Relaxed structures: amorphous SiO2/HfO2 with an oxide layer of 75% Yb and 25% Nb

Each slab has the added oxide between SiO2 below and HfO2 above. Learned potentials melted, quenched and relaxed it. DFT then relaxed only its middle, for up to 12 steps.

A slab (Hf24Nb2O110Si24Yb6), relaxed in r2SCAN:
166
Lattice="10.5 0 0 0 10.5 0 0 0 29" pbc="T T F"
O 6.88 1.986 5.142
O 9.453 3.037 5.132
O 0.9 5.006 5.236
O 8.8 5.603 5.357
O 7.811 8.13 5.378
O 8.746 0.333 5.515
O 3.539 5.602 5.534
O 6.226 5.941 5.636
Si 8.409 1.913 5.718
O 1.839 7.519 5.746
O 4.389 0.881 5.795
O 4.967 3.49 5.841
Si 9.922 4.499 5.752
Si 2.026 5.938 5.999
Si 7.684 6.596 5.979
O 2.057 10.131 6.047
Si 5.539 1.998 6.065
O 10.185 8.838 6.065
Si 8.664 9.329 6.126
Si 4.941 5.082 6.152
Si 1.22 8.806 6.489
Si 3.386 0.126 6.836
O 8.416 2.32 7.289
O 10.035 4.465 7.381
O 3.985 9.291 7.522
O 5.978 1.661 7.611
O 1.813 5.718 7.6
O 7.998 6.759 7.593
O 8.048 9.364 7.646
O 4.933 5.23 7.755
O 3.024 1.074 8.08
O 1.264 8.725 8.11
O 1.68 3.224 8.178
Si 0.859 4.606 8.295
O 5.887 7.891 8.304
Si 7.259 2.281 8.405
Si 7.469 8.053 8.445
Si 4.512 8.521 8.823
Si 2.809 2.388 8.951
O 6.748 3.692 9.024
Si 5.27 4.384 9.087
O 4.158 3.216 9.223
O 3.586 7.293 9.375
O 10.161 10.397 9.368
O 7.886 1.415 9.617
Si 0.642 9.084 9.572
O 0.659 4.881 9.858
O 7.692 8.367 10.014
O 10.297 7.811 10.127
O 4.771 9.523 10.067
Si 9.181 0.756 10.327
O 5.183 5.387 10.347
O 2.219 2.015 10.399
O 8.609 5.675 10.717
Si 4.004 6.442 10.71
O 1.752 9.526 10.669
O 10.047 2.012 10.965
Si 9.538 6.847 11.233
O 2.784 5.557 11.294
Si 1.264 5.099 11.353
Si 1.105 2.108 11.535
Si 7.784 8.971 11.526
O 8.675 10.318 11.525
Si 4.812 9.12 11.653
O 4.47 7.532 11.79
Yb 8.848 3.949 12.015
O 1.045 3.648 12.124
O 0.28 6.136 12.081
O 6.344 9.337 12.133
O 8.687 7.835 12.307
Si 2.037 9.881 12.265
O 3.679 9.984 12.412
O 1.407 0.907 12.552
O 7.752 2.675 13.134
O 1.378 8.826 13.215
O 8.521 5.092 13.653
O 6.231 7.438 14.169
Yb 8.404 6.911 14.678
Hf 7.738 3.601 14.867
O 10.049 3.088 15.137
O 5.785 3.957 15.078
O 10.423 6.872 15.168
Yb 1.468 8.282 15.238
O 3.555 8.179 15.68
Nb 5.514 7.878 15.771
O 1.651 10.307 15.811
Yb 10.391 1.085 15.92
O 2.616 5.472 15.933
Yb 0.254 4.905 15.96
O 8.828 10.221 16.2
Hf 4.273 4.199 16.304
O 8.322 5.251 16.268
O 5.781 9.705 16.261
O 7.817 2.372 16.528
O 7.503 7.694 16.474
O 3.291 2.464 16.596
Yb 3.606 10.36 16.787
O 5.123 6.289 16.94
Hf 7.582 9.784 17.597
Hf 3.075 6.697 17.685
O 1.304 7.632 17.713
O 0.573 1.384 17.885
O 5.802 4.039 17.897
O 0.689 4.189 17.913
Hf 7.474 6.136 17.991
O 5.967 0.983 18.058
O 3.28 4.57 18.161
O 4.011 8.542 18.166
Nb 7.246 2.588 18.278
Hf 2.214 2.679 18.379
O 3.136 0.737 18.636
O 6.907 8.061 18.647
O 9.246 6.448 18.813
O 9.324 9.374 18.771
O 8.338 4.081 18.934
O 8.37 1.158 18.981
Hf 0.13 7.933 19.333
Hf 10.241 0.697 19.548
Hf 4.714 4.531 19.647
Hf 10.198 4.607 19.571
O 3.782 6.413 19.601
Hf 5.207 7.932 19.646
Hf 4.786 1.091 19.704
O 3.57 2.827 19.899
O 6.264 6.013 19.946
O 0.687 2.697 20.065
O 6.101 2.715 20.107
O 0.884 6.159 20.131
O 0.948 9.669 20.117
O 5.747 9.817 20.174
O 4.924 0.956 21.743
O 10.173 0.953 21.74
O 10.172 4.448 21.735
O 4.923 4.453 21.744
O 4.923 7.953 21.743
O 10.171 7.952 21.736
O 2.204 0.952 21.934
O 7.453 0.958 21.938
O 2.203 4.455 21.931
O 7.452 4.456 21.937
O 2.202 7.953 21.936
O 7.452 7.957 21.943
Hf 1.088 2.703 22.217
Hf 6.337 2.706 22.227
Hf 1.09 6.202 22.218
Hf 6.34 6.205 22.228
Hf 1.09 9.703 22.219
Hf 6.341 9.707 22.226
Hf 3.676 0.953 23.326
Hf 8.927 0.955 23.326
Hf 3.674 4.453 23.326
Hf 8.928 4.453 23.324
Hf 3.676 7.952 23.328
Hf 8.93 7.953 23.327
O 2.531 2.705 23.742
O 4.973 2.703 23.703
O 10.225 2.704 23.696
O 2.531 6.203 23.748
O 4.974 6.204 23.702
O 10.226 6.201 23.692
O 2.531 9.704 23.749
O 4.974 9.703 23.699
O 10.226 9.698 23.695
O 7.782 2.706 23.751
O 7.784 6.204 23.753
O 7.784 9.709 23.753

A slab (Hf24Nb2O110Si24Yb6), relaxed in r2SCAN:
166
Lattice="10.5 0 0 0 10.5 0 0 0 30" pbc="T T F"
O 8.882 0.385 5.394
O 0.942 1.291 5.487
O 3.593 0.827 5.621
O 0.524 9.231 5.616
O 6.196 0.616 5.706
O 0.556 6.672 5.848
Si 10.387 0.167 5.974
O 2.601 3.229 6.129
Si 7.65 1.052 6.239
Si 2.325 1.642 6.23
O 7.774 2.646 6.187
O 9.667 4.363 6.345
O 2.803 8.039 6.353
O 5.389 7.23 6.536
Si 1.197 8.036 6.469
Si 4.857 0.524 6.604
O 7.023 5.058 6.61
O 4.294 5.002 6.941
Si 0.125 5.529 6.914
Si 8.195 3.984 6.966
Si 5.708 5.776 7.197
Si 4.173 8.086 7.213
Si 2.924 4.26 7.344
O 4.696 9.592 7.306
O 10.269 0.291 7.584
O 1.544 5.079 7.574
O 7.701 0.554 7.791
O 2.305 1.253 7.833
O 4.858 1.587 7.862
O 9.619 6.216 8.008
O 0.794 8.129 8.066
O 8.791 8.791 8.488
Si 8.999 10.402 8.494
O 8.339 3.732 8.562
Si 3.509 1.893 8.74
O 3.242 3.494 8.749
O 3.883 7.493 8.707
Si 9.894 7.629 8.745
O 5.988 5.991 8.785
Si 5.025 6.874 9.729
O 9.068 0.379 10.007
Si 8.594 4.35 10.073
O 3.295 1.266 10.219
O 10.091 7.366 10.318
O 10.188 4.689 10.408
O 7.852 5.697 10.518
O 4.16 5.767 10.54
O 5.926 7.826 10.658
O 8.263 3.214 11.176
Si 0.074 6.032 11.23
Yb 7.83 7.494 11.398
O 1.663 5.959 11.482
Si 9.195 0.275 11.601
Si 3.231 5.813 11.812
O 0.115 0.943 12.018
Yb 2.369 0.637 12.082
O 9.045 9.235 12.122
O 5.918 2.966 12.239
O 8.022 1.09 12.41
O 1.803 8.938 12.444
Si 7.487 2.662 12.479
O 9.768 6.493 12.565
O 3.579 4.524 12.748
O 3.752 7.095 12.703
O 3.67 1.899 13.107
Si 4.562 3.188 13.13
Si 2.816 8.192 13.49
Yb 10.475 8.314 13.544
Yb 10.171 1.915 13.958
O 8.009 3.137 13.954
O 1.494 0.846 14.216
O 1.929 7.055 14.342
O 3.463 9.356 14.374
O 5.096 3.798 14.544
O 5.466 7.293 14.682
Yb 3.896 5.605 14.903
O 8.895 8.075 15.07
O 9.308 0.72 15.343
O 7.606 5.819 15.449
O 0.843 9.027 15.456
O 0.355 2.957 15.674
Hf 2.373 10.455 15.736
Yb 6.805 3.799 15.815
O 10.31 5.992 15.905
Si 8.881 6.672 15.959
O 2.525 4.488 16.12
Nb 6.203 7.308 16.323
O 6.825 9.461 16.278
O 2.718 1.818 16.529
Si 1.78 3.131 16.525
O 3.375 6.984 16.544
Hf 1.364 7.159 16.453
Hf 9.19 9.593 16.558
O 5.409 5.488 16.683
O 5.81 1.89 16.795
O 4.391 10.158 16.791
Si 5.963 0.231 16.896
Hf 9.65 2.044 17.158
O 8.085 7.331 17.317
O 0.244 0.268 17.417
O 8.065 0.739 17.424
O 8.3 3.591 17.444
O 10.433 8.105 17.523
O 2.275 9.246 17.848
O 0.957 2.973 17.995
O 5.315 7.693 18.063
O 1.797 6.035 18.222
Hf 3.911 6 18.235
O 5.901 0.147 18.596
O 4.461 4.039 18.624
Hf 4.143 9.302 18.737
Hf 4.882 2.176 18.796
O 9.153 9.483 18.876
O 9.527 5.772 18.985
Nb 0.692 9.374 19.009
O 9.376 2.022 19.287
Hf 7.84 0.465 19.411
O 3.509 0.736 19.449
Hf 8.44 4.12 19.472
Hf 8.576 7.494 19.483
O 3.326 7.57 19.596
O 6.759 2.351 19.744
Hf 0.878 5.721 19.929
O 7.168 5.744 19.885
Hf 0.892 2.461 19.964
O 2.265 4.076 20.038
O 7.144 9.082 20.03
O 0.785 0.387 20.083
O 0.149 7.759 20.115
O 10.293 4.044 20.446
O 4.669 9.338 20.883
O 4.582 2.357 20.998
O 4.578 5.78 21.036
O 7.985 0.617 21.491
O 7.97 3.917 21.523
O 8.125 7.422 21.518
Hf 3.608 0.518 21.616
O 2.139 2.158 21.632
Hf 3.596 4.092 21.581
O 2.097 5.997 21.621
Hf 3.655 7.585 21.638
O 2.329 9.297 21.677
Hf 6.533 2.297 21.881
Hf 6.532 5.801 21.881
Hf 6.532 9.298 21.884
O 5.642 0.548 22.506
O 10.118 2.288 22.538
O 5.644 4.048 22.499
O 10.117 5.794 22.54
O 5.642 7.548 22.508
O 10.116 9.292 22.549
Hf 9.056 4.046 23.241
Hf 9.054 7.546 23.25
Hf 9.054 0.546 23.254
O 2.695 0.544 23.427
O 2.697 4.048 23.426
O 2.699 7.546 23.437
Hf 1.368 2.293 23.474
Hf 1.369 5.795 23.476
Hf 1.369 9.292 23.48
O 7.84 2.296 23.601
O 7.838 5.79 23.596
O 7.838 9.292 23.607
O 0.329 0.546 24.323
O 0.329 4.041 24.314
O 0.328 7.54 24.321

A slab (Hf24Nb2O110Si24Yb6), relaxed in r2SCAN:
166
Lattice="10.5 0 0 0 10.5 0 0 0 29" pbc="T T F"
O 8.595 2.858 5.177
O 10.207 0.818 5.442
O 0.786 3.398 5.353
O 5.875 2.416 5.499
O 2.65 5.409 5.516
O 3.262 2.797 5.652
O 3.583 8.041 5.725
O 1.741 9.798 5.718
Si 10.053 2.413 5.779
O 4.184 0.282 5.938
Si 7.246 3.088 6.078
Si 2.167 3.931 6.057
O 9.866 8.601 6.136
Si 4.482 1.883 6.183
O 5.073 6.066 6.29
Si 3.532 6.531 6.33
O 7.477 7.368 6.327
Si 3.209 9.513 6.313
Si 0.245 10.005 6.252
O 7.181 4.684 6.361
Si 6.567 6.095 6.864
Si 8.673 8.107 7.16
O 10.048 2.59 7.39
O 7.49 2.323 7.488
O 2.063 4.099 7.691
O 4.572 2.184 7.772
O 2.935 6.519 7.85
O 0.291 10.341 7.842
O 3.147 9.309 7.915
O 8.343 9.506 7.954
Si 8.811 2.454 8.41
O 8.938 7.068 8.429
O 6.499 6.269 8.485
Si 2.335 5.307 8.762
Si 9.527 10.202 8.852
O 8.937 1.126 9.314
Si 4.549 1.782 9.3
O 8.849 3.704 9.416
O 4.745 0.165 9.516
Si 7.699 6.824 9.502
Si 3.562 9.541 9.465
O 3.035 2.14 9.744
O 1 5.477 9.666
O 3.532 4.951 9.761
O 5.727 2.573 10.087
O 9.836 9.339 10.181
O 3.856 8.216 10.345
O 2.307 10.196 10.355
O 7.601 8.123 10.504
O 7.678 5.64 10.608
Si 2.161 1.328 10.823
Si 8.597 4.343 10.868
O 0.67 1.763 11.022
Yb 4.075 6.274 11.144
Si 0.986 5.371 11.306
Si 8.81 8.878 11.407
Si 6.102 2.833 11.635
O 9.939 4.865 11.607
O 1.862 6.727 11.717
O 7.706 3.256 11.76
O 5.17 4.102 12.137
O 1.865 4.224 12.062
O 3.09 1.36 12.166
Yb 2.228 8.833 12.232
O 9.469 7.771 12.441
O 8.466 10.112 12.404
O 5.745 1.478 12.457
O 0.583 9.9 12.633
Yb 10.037 1.115 12.685
Si 4.339 0.82 13.027
O 4.202 9.676 12.996
O 4.563 6.282 13.274
Si 4.754 4.684 13.649
Si 1.794 3.82 13.665
O 1.15 2.353 13.941
O 3.358 4.054 14.158
Hf 9.969 8.766 14.177
O 0.819 4.876 14.408
Yb 5.07 8.136 14.421
O 4.175 1.454 14.504
O 6.061 4.41 14.536
O 1.633 8.553 14.472
O 9.998 0.368 14.795
O 9.751 7.029 15.325
O 8.284 9.122 15.439
O 6.516 1.98 15.635
O 5.519 9.768 15.574
O 8.804 3.083 15.734
O 6.162 6.993 15.733
Yb 1.098 1.324 15.889
Si 2.33 8.808 15.943
Hf 10.231 4.893 16.032
O 3.642 7.792 16.009
Nb 7.044 3.841 16.119
Yb 8.324 0.699 16.16
Nb 4.932 0.893 16.198
O 2.799 10.375 16.156
O 8.194 5.388 16.324
Hf 8.051 7.42 16.449
O 0.975 3.243 16.836
O 4.976 4.807 17.005
O 1.18 8.571 17.033
O 10.055 0.73 17.431
O 0.84 5.755 17.405
Hf 4.879 6.708 17.416
O 6.52 0.453 17.571
O 4.147 2.043 17.572
O 6.867 3.612 18.076
O 6.617 7.471 18.07
O 9.187 7.476 18.228
O 9.543 4.235 18.486
Hf 0.665 7.469 18.54
O 3.089 7.21 18.578
Hf 4.792 3.561 18.689
Hf 0.982 3.891 18.706
O 2.944 4.257 19.129
Hf 10.017 0.456 19.383
O 8.406 9.692 19.402
Hf 6.787 0.449 19.48
O 8.369 1.767 19.647
O 5.049 5.629 19.552
Hf 8.144 3.856 19.697
Hf 7.689 7.721 19.702
O 0.525 9.161 19.849
O 0.609 2.199 19.852
O 1.044 5.811 19.947
O 5.741 2.237 19.959
O 6.059 9.11 20.036
O 7.732 5.749 20.096
Hf 3.181 6.088 20.088
O 4.339 0.43 21.567
O 9.589 0.435 21.561
O 4.335 3.933 21.565
O 9.584 3.935 21.562
O 4.338 7.433 21.568
O 9.587 7.427 21.564
O 1.615 0.428 21.763
O 6.867 0.43 21.754
O 1.613 3.93 21.767
O 6.862 3.93 21.755
O 1.615 7.423 21.766
O 6.864 7.43 21.756
Hf 0.5 2.179 22.049
Hf 5.749 2.179 22.046
Hf 5.748 5.679 22.044
Hf 0.502 9.177 22.048
Hf 5.748 9.18 22.049
Hf 0.498 5.676 22.055
Hf 8.336 0.43 23.144
Hf 8.333 3.929 23.146
Hf 8.334 7.428 23.147
Hf 3.086 0.427 23.152
Hf 3.087 3.927 23.153
Hf 3.086 7.426 23.155
O 4.379 2.179 23.518
O 9.627 2.181 23.517
O 4.382 5.679 23.521
O 9.628 5.678 23.526
O 4.38 9.182 23.524
O 9.628 9.182 23.515
O 1.937 2.178 23.579
O 7.186 2.179 23.572
O 1.939 5.677 23.585
O 7.186 5.68 23.57
O 1.937 9.175 23.578
O 7.187 9.18 23.573

A slab (Hf24Nb2O110Si24Yb6), relaxed in r2SCAN:
166
Lattice="10.5 0 0 0 10.5 0 0 0 29" pbc="T T F"
O 2.804 2.815 5.208
O 8.186 3.61 5.189
O 4.209 0.537 5.418
O 5.684 2.677 5.355
O 9.304 6.249 5.445
O 0.268 4.088 5.529
O 7.726 0.898 5.573
O 0.856 7.983 5.63
Si 4.201 2.12 5.781
Si 7.235 2.443 5.863
Si 9.264 4.665 5.862
O 3.549 8.567 5.938
O 8.827 8.846 5.872
O 6.186 9.282 5.851
Si 1.425 3.113 6.099
Si 9.853 7.605 6.182
Si 4.667 9.713 6.239
Si 7.643 9.903 6.264
O 0.707 1.694 6.493
Si 2.077 8.446 6.614
O 1.689 9.894 7.218
O 4.124 2.274 7.386
O 8.797 4.752 7.417
O 7.365 2.613 7.486
O 1.978 3.761 7.485
Si 0.971 0.713 7.776
O 2.145 7.383 7.847
O 10.065 7.369 7.808
O 4.688 10.034 7.828
O 7.71 10.076 7.875
Si 2.926 2.761 8.353
Si 7.881 3.848 8.403
O 10.11 0.345 8.539
Si 6.178 9.947 8.702
O 1.993 1.491 8.783
O 6.475 4.551 8.816
Si 0.854 7.152 8.811
O 6.099 8.395 9.171
O 3.747 3.763 9.346
O 8.589 3.229 9.723
Si 5.119 4.575 9.731
O 0.946 5.826 9.656
O 0.732 8.495 9.731
O 4.875 6.165 9.904
Si 10.252 9.789 9.864
O 6.127 0.415 10.038
O 8.824 9.136 10.319
O 0.676 3.302 10.405
Si 5.418 7.588 10.389
Si 9.633 3.24 10.941
Si 0.887 4.863 10.93
O 0.5 0.23 10.951
O 5.471 3.973 11.139
O 4.13 8.285 11.06
O 9.77 4.867 11.506
O 6.677 7.635 11.513
Si 6.188 0.538 11.705
Si 8.012 8.69 11.666
O 1.964 5.046 12.047
O 7.462 10.142 12.192
O 9.277 2.473 12.303
Si 1.223 0.261 12.408
O 6.323 2.002 12.373
O 4.909 10.325 12.382
Si 3.915 9.046 12.487
O 2.42 9.681 12.522
Si 5.641 3.491 12.653
O 8.845 7.961 12.807
O 1.494 1.78 12.975
O 6.672 4.67 13.226
O 10.495 10.37 13.418
O 4.313 3.447 13.517
Yb 8.791 4.506 13.517
O 4.287 7.951 13.672
Yb 2.302 3.963 13.768
Yb 6.507 6.723 14.051
Hf 10.176 1.824 14.182
O 0.167 3.839 14.451
Yb 9.293 9.067 14.609
O 8.268 2.869 14.828
O 7.083 8.807 14.752
O 2.035 5.824 14.948
O 8.541 6.037 14.903
O 4.358 0.058 15.032
O 2.381 9.041 15.422
O 5.158 5.964 15.533
Hf 3.243 7.299 15.514
O 9.32 0.604 15.577
O 1.147 1.426 15.674
Nb 5.885 9.829 15.771
O 6.598 1.121 15.975
Yb 0.025 5.906 15.993
O 10.362 8.01 16.018
Nb 2.704 0.338 16.204
Si 7.455 2.47 16.154
O 4.918 8.268 16.459
O 3.544 1.914 16.847
O 6.301 3.456 16.772
Hf 10.288 1.168 17.31
Hf 5.898 5.348 17.281
O 8.476 2.354 17.44
O 2.041 7.049 17.363
O 7.001 6.938 17.652
O 1.289 10.252 17.655
O 0.42 3.005 17.838
O 6.413 9.936 17.821
O 3.82 10.062 17.844
O 9.26 9.934 17.949
O 9.774 6.477 18.02
Hf 0.146 8.375 18.044
Yb 5.136 1.35 18.148
O 4.516 6.229 18.405
Hf 5.419 8.24 18.448
O 7.117 4.767 19.059
Hf 8.225 6.593 19.299
Hf 2.69 6.71 19.252
Hf 8.136 3.007 19.403
Hf 7.946 10.135 19.429
O 6.87 1.443 19.458
O 2.214 4.824 19.486
O 1.532 8.389 19.535
Hf 2.583 10.271 19.497
Hf 1.03 3.279 19.65
O 1.512 1.369 19.729
O 6.931 8.3 19.742
O 9.401 8.272 19.84
O 4.156 1.07 19.934
O 9.367 1.346 19.852
O 9.653 4.419 19.931
O 4.047 8.299 19.89
O 2.921 3.003 21.513
O 8.172 3.011 21.517
O 2.926 6.509 21.512
O 8.174 6.508 21.518
O 2.924 10.014 21.517
O 8.176 10.008 21.517
O 0.2 3.009 21.713
O 5.45 3.006 21.71
O 0.202 6.507 21.707
O 5.452 6.509 21.714
O 0.202 10.008 21.715
O 5.454 10.009 21.708
Hf 4.335 1.257 22.001
Hf 9.588 1.258 22.001
Hf 4.339 4.757 21.996
Hf 9.586 4.758 22.001
Hf 4.34 8.259 21.998
Hf 9.588 8.257 22.001
Hf 1.673 3.007 23.1
Hf 6.921 3.007 23.101
Hf 1.674 6.506 23.096
Hf 6.924 6.507 23.104
Hf 1.674 10.008 23.102
Hf 6.923 10.008 23.1
O 0.525 1.258 23.528
O 2.967 1.259 23.476
O 5.774 1.257 23.527
O 8.215 1.26 23.472
O 0.527 4.76 23.526
O 2.968 4.757 23.466
O 5.776 4.758 23.525
O 8.217 4.759 23.476
O 0.527 8.255 23.527
O 2.968 8.259 23.468
O 5.777 8.261 23.529
O 8.218 8.258 23.474

A slab (Hf24Nb2O110Si24Yb6), relaxed in r2SCAN:
166
Lattice="10.5 0 0 0 10.5 0 0 0 29" pbc="T T F"
O 7.322 1.73 5.161
O 6.641 9.567 5.241
O 9.236 10.458 5.27
O 7.495 7.1 5.427
O 0.609 8.67 5.386
O 7.77 4.581 5.479
O 1.306 0.767 5.629
Si 7.697 0.242 5.713
O 10.034 6.24 5.692
O 4.83 7.526 5.828
O 2.22 6.694 5.886
Si 0.179 10.134 5.924
Si 6.352 8.117 5.973
O 3.028 2.708 6.1
Si 7.357 3.101 6.067
Si 8.454 5.959 6.069
O 4.219 4.967 6.189
Si 0.727 7.261 6.187
Si 3.73 6.478 6.453
O 5.844 3.1 6.685
Si 1.938 1.7 6.801
Si 4.263 3.494 6.856
O 8.655 2.882 6.996
O 7.672 0.173 7.347
O 0.671 2.4 7.602
O 6.643 8.289 7.556
O 0.143 10.117 7.554
O 8.443 6.073 7.702
O 0.541 7.594 7.787
O 2.887 0.908 7.888
O 3.634 6.554 8.051
Si 9.725 2.888 8.183
O 3.903 3.24 8.448
Si 7.491 9.409 8.356
Si 0.024 8.908 8.635
O 10.012 4.357 8.818
O 8.907 8.752 8.81
Si 3.353 1.842 9.181
Si 8.887 5.497 9.169
O 9.138 1.82 9.279
Si 3.922 6.922 9.552
O 7.107 10.322 9.667
O 3.032 8.211 9.83
O 4.45 0.848 9.937
O 7.647 4.755 9.937
O 5.445 7.395 9.891
O 0.737 9.323 9.99
Si 7.998 1.109 10.211
O 2.241 2.226 10.263
O 9.435 6.598 10.253
O 3.608 5.696 10.601
O 6.998 2.298 10.674
Si 1.946 8.734 10.886
Si 7.162 3.819 11.183
Si 4.296 0.158 11.398
Si 5.842 7.916 11.374
O 8.741 0.594 11.518
O 2.731 10.029 11.542
O 5.646 4.25 11.583
O 7.386 7.671 11.562
Si 8.96 7.289 11.678
O 5.311 9.415 11.689
O 1.49 7.579 11.848
Si 4.516 5.318 11.899
O 9.597 8.689 12.105
Yb 1.822 1.478 12.169
O 5.121 6.8 12.389
O 4.127 1.3 12.526
O 8.081 3.964 12.502
Si 9.444 10.203 12.654
O 9.245 6.236 12.868
O 0.369 0.31 12.962
O 3.619 4.788 13.142
Yb 1.956 6.307 13.34
Si 8.398 5.074 13.729
O 8.486 10.275 13.967
O 2.144 2.237 14.095
O 3.243 7.746 14.091
Yb 4.269 2.627 14.234
O 6.987 5.629 14.291
Yb 5.329 6.931 14.737
O 5.997 1.456 14.764
O 9.476 4.524 14.787
O 6.151 8.838 14.929
Nb 7.008 10.448 15.155
O 1.232 6.482 15.264
O 1.155 9.688 15.522
Hf 1.704 1.175 15.839
Nb 2.326 8.216 15.764
Yb 0.701 4.498 16.051
O 3.464 2.316 16.159
O 3.977 6.298 16.18
O 3.686 9.472 16.232
O 0.317 2.406 16.337
O 7.756 0.048 16.883
O 2.299 7.826 17.747
O 2.237 0.795 17.812
O 2.332 4.36 17.756
O 7.707 4.491 17.944
O 10.241 4.629 17.901
Yb 9.081 2.671 17.975
O 4.886 4.257 18.024
O 7.62 7.727 17.967
O 10.122 7.796 18.021
O 9.979 0.658 18.14
O 4.832 0.822 18.082
Hf 3.715 6.024 18.139
Hf 3.641 2.603 18.178
O 4.814 7.869 18.166
Hf 8.893 9.439 18.282
Hf 3.671 9.596 18.283
Hf 8.781 6.117 18.467
O 7.376 2.36 19.246
Hf 6.323 4.272 19.445
Hf 0.956 0.823 19.486
Hf 1.089 4.359 19.489
Hf 1.029 7.82 19.491
Hf 6.254 7.809 19.518
Hf 6.166 0.84 19.571
O 2.181 2.579 19.611
O 2.19 6.108 19.616
O 2.142 9.568 19.646
O 7.394 9.696 19.565
O 10.188 2.677 19.855
O 4.947 6.024 19.89
O 7.421 6.07 19.904
O 4.922 2.585 19.972
O 10.167 6.075 19.997
O 10.134 9.49 19.99
O 4.9 9.581 19.997
O 0.822 0.826 21.616
O 6.071 0.826 21.606
O 0.821 4.324 21.613
O 6.069 4.329 21.606
O 0.823 7.83 21.612
O 6.071 7.825 21.604
O 3.544 0.83 21.799
O 8.797 0.827 21.806
O 3.54 4.327 21.798
O 8.795 4.328 21.806
O 3.545 7.827 21.806
O 8.793 7.83 21.8
Hf 4.66 2.579 22.085
Hf 9.912 2.578 22.098
Hf 4.657 6.076 22.087
Hf 9.908 6.08 22.091
Hf 4.66 9.579 22.085
Hf 9.912 9.577 22.096
Hf 2.079 0.826 23.197
Hf 7.324 0.826 23.192
Hf 2.074 4.325 23.195
Hf 7.321 4.327 23.192
Hf 2.074 7.827 23.196
Hf 7.321 7.827 23.191
O 0.779 2.578 23.573
O 3.224 2.577 23.615
O 6.028 2.58 23.559
O 8.469 2.577 23.619
O 0.776 6.081 23.564
O 3.218 6.073 23.616
O 6.024 6.078 23.563
O 8.466 6.08 23.615
O 0.782 9.576 23.571
O 3.224 9.58 23.615
O 6.028 9.578 23.56
O 8.47 9.575 23.619
